Hf5Ga2N3 (R-3m)

This crystal was derived from Ti5In2N3 (R-3m; itself a constructed crystal) by replacing Ti by Hf, then replacing In by Tl, then replacing Tl by Ga.

r2SCAN: meta-GGA DFT (VASP), gave the structure
PET-MAD-S 1.6: machine-learned potential, relaxed for itself

Computing times, on virtual CPUs of a shared Intel Xeon server
Method | k-points | One run
r2SCAN (VASP) | 11×11×11 | 3.2 min on 16 CPUs
PET-MAD-S 1.6 | n/a | under 1 s on 1 CPU
One run is the wall time to compute the 10-atom cell from scratch, at fixed geometry with those k-points, plus any analysis of its bands, orbitals and charges, which differs between methods.

The density of states is a broadened average over interpolated bands, and can be 20% or more from the value at the Fermi level itself.

Property | Method and value
Formation energy (eV/atom) | r2SCAN gives −1.407, PET-MAD-S 1.6 gives −1.355
Volume per atom (Å³) | r2SCAN gives 14.50, PET-MAD-S 1.6 gives 14.67
Bulk modulus (GPa) | PET-MAD-S 1.6 gives 168
Density of states at E_F (states/eV per atom) | r2SCAN gives 0.30

It has no band gap in r2SCAN, and the states at the Fermi level are mainly Hf d.

At 0 K, PET-MAD-S 1.6 finds no imaginary vibration in a supercell of 40 atoms.

data_Hf5Ga2N3
_symmetry_space_group_name_H-M 'R-3m'
_symmetry_Int_Tables_number 166
_cell_length_a 3.18
_cell_length_b 3.18
_cell_length_c 49.666
_cell_angle_alpha 90
_cell_angle_beta 90
_cell_angle_gamma 120
loop_
_atom_site_label
_atom_site_fract_x
_atom_site_fract_y
_atom_site_fract_z
N1 0 0 0.5
N2 0 0 0.3591
Hf1 0 0 0
Hf2 0 0 0.1921
Hf3 0 0 0.2807
Ga1 0 0 0.0967